Relaxed structures: Fm-3m MgO(100) on Pnma Li3PO4(101)

8 cells of MgO(100) on 1 of Li3PO4(101), with [011] along [010]; the film is strained by +2.5% and −2.9% in the plane and +0.3% along its normal. The learned potential PET-MAD placed the film on the substrate, for up to three pairs of terminations. DFT then relaxed up to 6 Å on each side of the interface, with the rest of the substrate held and the rest of the film rigid, and the same atoms of each slab alone.

The interface (48 Li, 72 Mg, 136 O and 16 P atoms), relaxed in r2SCAN+rVV10:
272
Lattice="6.0636 0 0 0 11.491 0 0 0 50.4" pbc="T T F"
O 3.315 5.076 7.389
O 5.946 5.173 7.491
Li 1.61 4.279 7.636
Li 1.071 6.683 7.622
Li 0.06 11.14 7.856
O 1.445 10.07 8.01
P 4.602 4.741 8.139
O 4.646 3.209 8.422
Li 4.409 8.627 8.373
O 4.496 10.519 8.418
O 2.631 7.898 8.642
O 0.169 7.979 8.735
P 1.45 8.859 8.919
Li 3.204 2.224 8.966
O 1.593 3.154 9.159
Li 5.954 2.367 9.317
O 4.543 5.442 9.544
O 5.831 0.564 9.839
P 4.518 11.187 9.787
Li 3.029 6.473 9.888
O 3.316 0.647 9.982
Li 6.001 6.491 9.991
Li 1.563 11.271 10.274
O 1.504 5.36 10.42
O 1.516 9.347 10.393
P 1.544 3.835 10.55
O 4.544 10.146 10.918
Li 4.536 4.234 10.978
O 0.247 3.313 11.239
O 2.778 3.372 11.352
Li 6.061 9.072 11.444
Li 3.027 9.068 11.452
Li 6.061 1.439 11.722
Li 3.031 1.488 11.725
O 3.294 7.205 11.76
O 5.815 7.209 11.786
Li 1.526 6.456 12.119
O 1.514 0.452 12.236
P 4.548 6.754 12.539
O 4.548 5.224 12.698
O 4.548 1.153 12.815
Li 4.548 10.729 12.793
Li 0.008 4.137 13.149
Li 3.024 4.137 13.149
O 0.257 9.963 13.167
O 2.775 9.963 13.167
P 1.516 10.842 13.315
O 1.516 5.216 13.603
O 4.548 7.421 13.93
P 4.548 1.795 14.218
O 3.288 2.674 14.366
O 5.807 2.674 14.366
Li 3.04 8.501 14.384
Li 6.056 8.501 14.384
Li 1.516 1.908 14.739
O 1.516 11.484 14.718
O 1.516 7.413 14.835
P 1.516 5.884 14.994
O 4.548 0.694 15.291
Li 4.548 6.212 15.415
O 0.257 5.435 15.765
O 2.775 5.435 15.765
Li 0.008 11.142 15.838
Li 3.024 11.142 15.838
Li 3.04 3.564 16.11
Li 6.056 3.564 16.11
O 3.288 9.271 16.183
O 5.807 9.271 16.183
Li 1.516 8.494 16.533
O 1.516 2.521 16.657
P 4.548 8.823 16.954
O 4.548 7.293 17.113
Li 4.548 1.307 17.209
O 4.548 3.222 17.23
O 0.257 0.541 17.582
O 2.775 0.541 17.582
Li 0.008 6.206 17.564
Li 3.024 6.206 17.564
P 1.516 1.42 17.73
O 1.516 7.285 18.018
O 4.548 9.49 18.345
P 4.548 3.864 18.633
O 3.288 4.743 18.781
O 5.807 4.743 18.781
Li 3.04 10.57 18.799
Li 6.056 10.57 18.799
O 1.516 2.062 19.134
Li 1.516 3.977 19.155
O 1.505 9.478 19.228
P 1.488 7.947 19.415
O 4.574 2.769 19.714
Li 4.504 8.268 19.849
Li 3.066 1.772 20.185
O 0.213 7.499 20.163
O 2.736 7.485 20.199
Li 0.015 1.722 20.255
Li 0.019 5.635 20.541
Li 3.056 5.638 20.549
O 5.727 11.304 20.585
O 3.203 11.355 20.654
Li 1.425 10.472 20.9
O 1.56 4.589 21.134
P 4.488 10.854 21.388
O 4.439 9.332 21.568
Li 4.682 3.508 21.717
O 4.568 5.503 21.663
O 0.36 2.592 21.997
O 2.895 2.606 22.003
Li 2.871 8.108 22.06
Li 5.944 8.104 22.066
P 1.611 3.486 22.212
O 1.348 9.201 22.264
Li 2.763 0.818 22.454
O 4.479 0.121 22.742
Li 6.056 1.091 22.997
P 4.54 5.803 23.195
O 1.396 0 23.288
O 3.243 6.605 23.522
O 1.732 4.008 23.638
O 5.704 6.761 23.575
P 1.301 9.982 23.598
O 4.724 4.443 23.88
Li 3.489 3.105 24.093
Li 1.348 5.799 24.105
O 2.599 9.575 24.34
O 6.018 9.674 24.286
Li 4.218 8.188 24.378
Li 4.244 10.696 24.365
O 4.018 2.556 26.032
Mg 5.562 4.034 26.059
O 1.095 5.461 26.192
O 4.16 11.195 26.245
O 1.028 2.564 26.309
Mg 2.53 4.027 26.348
O 4.188 8.286 26.301
Mg 5.772 9.711 26.341
Mg 2.555 1.116 26.361
Mg 5.656 1.12 26.392
O 4.098 5.45 26.406
Mg 2.643 6.877 26.413
Mg 5.679 6.866 26.378
Mg 2.595 9.714 26.36
O 1.115 11.203 26.431
O 1.142 8.252 26.471
O 2.626 1.146 28.431
O 5.606 1.142 28.438
Mg 1.056 2.577 28.417
O 2.585 3.986 28.42
O 5.619 3.987 28.423
Mg 1.07 5.423 28.437
Mg 4.134 5.422 28.439
Mg 4.136 11.172 28.433
Mg 4.113 2.583 28.456
O 2.621 6.854 28.48
O 5.652 6.856 28.472
Mg 1.113 8.296 28.481
Mg 4.153 8.302 28.452
O 2.648 9.745 28.46
O 5.648 9.746 28.46
Mg 1.106 11.176 28.462
Mg 2.61 1.129 30.546
O 1.087 2.558 30.541
O 4.117 2.565 30.549
Mg 5.636 3.996 30.548
O 1.091 5.424 30.549
O 1.097 11.185 30.545
Mg 5.635 1.127 30.551
Mg 2.599 3.997 30.55
O 4.123 5.422 30.555
Mg 2.616 6.862 30.553
Mg 5.643 6.863 30.556
O 1.101 8.307 30.561
O 4.134 8.303 30.559
Mg 2.623 9.741 30.554
Mg 5.644 9.742 30.554
O 4.128 11.184 30.552
O 2.61 1.123 32.654
O 5.641 1.123 32.654
Mg 1.094 2.559 32.654
Mg 4.125 2.559 32.654
O 2.61 3.995 32.654
O 5.641 3.995 32.654
Mg 1.094 5.432 32.654
Mg 4.125 5.432 32.654
O 2.61 6.868 32.654
O 5.641 6.868 32.654
Mg 1.094 8.304 32.654
Mg 4.125 8.304 32.654
O 2.61 9.741 32.654
O 5.641 9.741 32.654
Mg 1.094 11.177 32.654
Mg 4.125 11.177 32.654
Mg 2.61 1.123 34.752
Mg 5.641 1.123 34.752
O 1.094 2.559 34.752
O 4.125 2.559 34.752
Mg 2.61 3.995 34.752
Mg 5.641 3.995 34.752
O 1.094 5.432 34.752
O 4.125 5.432 34.752
Mg 2.61 6.868 34.752
Mg 5.641 6.868 34.752
O 1.094 8.304 34.752
O 4.125 8.304 34.752
Mg 2.61 9.741 34.752
Mg 5.641 9.741 34.752
O 1.094 11.177 34.752
O 4.125 11.177 34.752
O 2.61 1.123 36.85
O 5.641 1.123 36.85
Mg 1.094 2.559 36.85
Mg 4.125 2.559 36.85
O 2.61 3.995 36.85
O 5.641 3.995 36.85
Mg 1.094 5.432 36.85
Mg 4.125 5.432 36.85
O 2.61 6.868 36.85
O 5.641 6.868 36.85
Mg 1.094 8.304 36.85
Mg 4.125 8.304 36.85
O 2.61 9.741 36.85
O 5.641 9.741 36.85
Mg 1.094 11.177 36.85
Mg 4.125 11.177 36.85
O 1.092 2.559 38.933
O 4.124 2.559 38.933
O 1.092 5.431 38.933
O 4.124 5.431 38.933
O 1.092 8.304 38.933
O 4.124 8.304 38.933
O 1.092 11.177 38.933
O 4.124 11.177 38.933
Mg 2.607 1.122 38.951
Mg 5.639 1.122 38.951
Mg 2.607 3.995 38.951
Mg 5.639 3.995 38.951
Mg 2.607 6.868 38.951
Mg 5.639 6.868 38.951
Mg 2.607 9.74 38.951
Mg 5.639 9.74 38.951
O 2.607 1.122 41.027
O 5.639 1.122 41.027
Mg 1.091 2.559 41.045
Mg 4.123 2.559 41.045
O 2.607 3.995 41.027
O 5.639 3.995 41.027
Mg 1.091 5.431 41.045
Mg 4.123 5.431 41.045
O 2.607 6.868 41.027
O 5.639 6.868 41.027
Mg 1.091 8.304 41.045
Mg 4.123 8.304 41.045
O 2.607 9.74 41.027
O 5.639 9.74 41.027
Mg 1.091 11.177 41.045
Mg 4.123 11.177 41.045
Mg 2.607 1.122 43.134
Mg 5.639 1.122 43.134
O 1.092 2.559 43.149
O 4.124 2.559 43.149
Mg 2.607 3.995 43.134
Mg 5.639 3.995 43.134
O 1.092 5.432 43.149
O 4.124 5.432 43.149
Mg 2.607 6.868 43.134
Mg 5.639 6.868 43.134
O 1.092 8.305 43.149
O 4.124 8.305 43.149
Mg 2.607 9.741 43.134
Mg 5.639 9.741 43.134
O 1.092 11.177 43.149
O 4.124 11.177 43.149

The strained slab of Fm-3m MgO(100) alone (72 Mg and 72 O atoms), relaxed in r2SCAN+rVV10:
144
Lattice="6.0636 0 0 0 11.491 0 0 0 30.24" pbc="T T F"
Mg 2.607 1.095 6.734
Mg 5.639 1.095 6.734
O 1.091 2.531 6.693
O 4.123 2.531 6.693
Mg 2.607 3.967 6.734
Mg 5.639 3.967 6.734
O 1.091 5.404 6.693
O 4.123 5.404 6.693
Mg 2.607 6.84 6.734
Mg 5.639 6.84 6.734
O 1.091 8.277 6.693
O 4.123 8.277 6.693
Mg 2.607 9.713 6.734
Mg 5.639 9.713 6.734
O 1.091 11.149 6.693
O 4.123 11.149 6.693
O 2.607 1.095 8.822
O 5.639 1.095 8.822
Mg 1.091 2.531 8.815
Mg 4.123 2.531 8.814
O 2.607 3.967 8.821
O 5.639 3.967 8.822
Mg 1.091 5.404 8.815
Mg 4.123 5.404 8.815
O 2.607 6.84 8.822
O 5.639 6.84 8.822
Mg 1.091 8.277 8.814
Mg 4.123 8.277 8.815
O 2.607 9.713 8.822
O 5.639 9.713 8.822
Mg 1.091 11.149 8.815
Mg 4.123 11.149 8.814
Mg 2.607 1.095 10.921
Mg 5.639 1.095 10.921
O 1.091 2.531 10.92
O 4.123 2.531 10.92
Mg 2.607 3.967 10.921
Mg 5.639 3.967 10.921
O 1.091 5.404 10.92
O 4.123 5.404 10.92
Mg 2.607 6.84 10.921
Mg 5.639 6.84 10.921
O 1.091 8.277 10.92
O 4.123 8.276 10.92
Mg 2.607 9.713 10.921
Mg 5.639 9.713 10.921
O 1.091 11.149 10.92
O 4.123 11.149 10.92
O 2.607 1.095 13.022
O 5.639 1.095 13.022
Mg 1.092 2.531 13.022
Mg 4.123 2.531 13.022
O 2.607 3.967 13.022
O 5.639 3.967 13.022
Mg 1.092 5.404 13.022
Mg 4.123 5.404 13.022
O 2.607 6.84 13.022
O 5.639 6.84 13.022
Mg 1.092 8.276 13.022
Mg 4.123 8.276 13.022
O 2.607 9.713 13.022
O 5.639 9.713 13.022
Mg 1.092 11.149 13.022
Mg 4.123 11.149 13.022
Mg 2.607 1.095 15.12
Mg 5.639 1.095 15.12
O 1.092 2.531 15.12
O 4.123 2.531 15.12
Mg 2.607 3.967 15.12
Mg 5.639 3.967 15.12
O 1.092 5.404 15.12
O 4.123 5.404 15.12
Mg 2.607 6.84 15.12
Mg 5.639 6.84 15.12
O 1.092 8.276 15.12
O 4.123 8.276 15.12
Mg 2.607 9.713 15.12
Mg 5.639 9.713 15.12
O 1.092 11.149 15.12
O 4.123 11.149 15.12
O 2.607 1.095 17.218
O 5.639 1.095 17.218
Mg 1.092 2.531 17.218
Mg 4.123 2.531 17.218
O 2.607 3.967 17.218
O 5.639 3.967 17.218
Mg 1.092 5.404 17.218
Mg 4.123 5.404 17.218
O 2.607 6.84 17.218
O 5.639 6.84 17.218
Mg 1.092 8.276 17.218
Mg 4.123 8.276 17.218
O 2.607 9.713 17.218
O 5.639 9.713 17.218
Mg 1.092 11.149 17.218
Mg 4.123 11.149 17.218
Mg 2.605 1.094 19.318
Mg 5.637 1.094 19.318
O 1.09 2.531 19.301
O 4.122 2.531 19.301
Mg 2.605 3.967 19.318
Mg 5.637 3.967 19.318
O 1.09 5.403 19.301
O 4.122 5.403 19.301
Mg 2.605 6.84 19.318
Mg 5.637 6.84 19.318
O 1.09 8.276 19.301
O 4.122 8.276 19.301
Mg 2.605 9.713 19.318
Mg 5.637 9.713 19.318
O 1.09 11.149 19.301
O 4.122 11.149 19.301
O 2.605 1.094 21.395
O 5.637 1.094 21.395
Mg 1.089 2.531 21.413
Mg 4.121 2.531 21.413
O 2.605 3.967 21.395
O 5.637 3.967 21.395
Mg 1.089 5.404 21.413
Mg 4.121 5.404 21.413
O 2.605 6.84 21.395
O 5.637 6.84 21.395
Mg 1.089 8.276 21.413
Mg 4.121 8.276 21.413
O 2.605 9.713 21.395
O 5.637 9.713 21.395
Mg 1.089 11.149 21.413
Mg 4.121 11.149 21.413
Mg 2.605 1.095 23.501
Mg 5.637 1.095 23.501
O 1.09 2.531 23.517
O 4.122 2.531 23.517
Mg 2.605 3.967 23.501
Mg 5.637 3.967 23.501
O 1.09 5.404 23.517
O 4.122 5.404 23.517
Mg 2.605 6.84 23.501
Mg 5.637 6.84 23.501
O 1.09 8.277 23.517
O 4.122 8.277 23.517
Mg 2.605 9.713 23.501
Mg 5.637 9.713 23.501
O 1.09 11.149 23.517
O 4.122 11.149 23.517
